Relaxed crystal structures

Tl3NbO4 (P63), relaxed in r2SCAN:
{"group": "P6_3", "cell": {"a": 9.149, "c": 5.407}, "sites": [["Tl", "6c", 0.0939, 0.377, 0], ["Nb", "2b", "1/3", "2/3", 0.4968], ["O", "2b", "1/3", "2/3", 0.1489], ["O", "6c", 0.1158, 0.5301, 0.6096]]}

Tl3NbO4 (P63), relaxed in r2SCAN:
{"group": "P6_3", "cell": {"a": 10.641, "c": 4.022}, "sites": [["Tl", "6c", 0.0501, 0.3737, 0], ["Nb", "2b", "1/3", "2/3", 0.4748], ["O", "2b", "1/3", "2/3", 0.0009], ["O", "6c", 0.1304, 0.5423, 0.506]]}

Tl3TaO4 (P63/m), relaxed in r2SCAN:
{"group": "P6_3/m", "cell": {"a": 10.725, "c": 3.968}, "sites": [["Tl", "6h", 0.3723, 0.0465, 0.25], ["Ta", "2c", "1/3", "2/3", 0.25], ["O", "2d", "2/3", "1/3", 0.25], ["O", "6h", 0.1311, 0.5888, 0.25]]}

Tl3NbO4 (Imm2), relaxed in r2SCAN:
{"group": "Imm2", "cell": {"a": 6.181, "b": 8.409, "c": 6.593}, "sites": [["Nb", "2a", 0, 0, 0], ["O", "4c", 0.2563, 0, 0.1502], ["O", "4d", 0, 0.1804, 0.8419], ["Tl", "2b", 0, 0.5, 0.9525], ["Tl", "4d", 0, 0.2692, 0.4891]]}

Ba3SrO4 (Pmmm), relaxed in r2SCAN:
{"group": "Pmmm", "cell": {"a": 3.845, "b": 5.456, "c": 7.737}, "sites": [["Ba", "1a", 0, 0, 0], ["Ba", "2t", 0.5, 0.5, 0.2556], ["Sr", "1c", 0, 0, 0.5], ["O", "1e", 0, 0.5, 0], ["O", "1g", 0, 0.5, 0.5], ["O", "2s", 0.5, 0, 0.2653]]}

Pb3BeO4 (P63), relaxed in r2SCAN:
{"group": "P6_3", "cell": {"a": 8.269, "c": 4.823}, "sites": [["Pb", "6c", 0.0849, 0.3892, 0], ["Be", "2b", "1/3", "2/3", 0.4857], ["O", "2b", "1/3", "2/3", 0.1366], ["O", "6c", 0.1191, 0.5168, 0.5801]]}

Pb3MgO4 (P63/m), relaxed in r2SCAN:
{"group": "P6_3/m", "cell": {"a": 9.505, "c": 4.379}, "sites": [["Pb", "6h", 0.4113, 0.0876, 0.25], ["Mg", "2c", "1/3", "2/3", 0.25], ["O", "2d", "2/3", "1/3", 0.25], ["O", "6h", 0.0993, 0.5855, 0.25]]}

Pb3CdO4 (P63/m), relaxed in r2SCAN:
{"group": "P6_3/m", "cell": {"a": 9.413, "c": 4.731}, "sites": [["Pb", "6h", 0.4105, 0.0828, 0.25], ["Cd", "2c", "1/3", "2/3", 0.25], ["O", "2d", "2/3", "1/3", 0.25], ["O", "6h", 0.0748, 0.5963, 0.25]]}

Tl3AsO4 (Imm2), relaxed in r2SCAN:
{"group": "Imm2", "cell": {"a": 5.836, "b": 8.218, "c": 6.545}, "sites": [["As", "2a", 0, 0, 0], ["O", "4c", 0.2443, 0, 0.1434], ["O", "4d", 0, 0.1719, 0.8573], ["Tl", "2b", 0, 0.5, 0.962], ["Tl", "4d", 0, 0.2593, 0.4866]]}
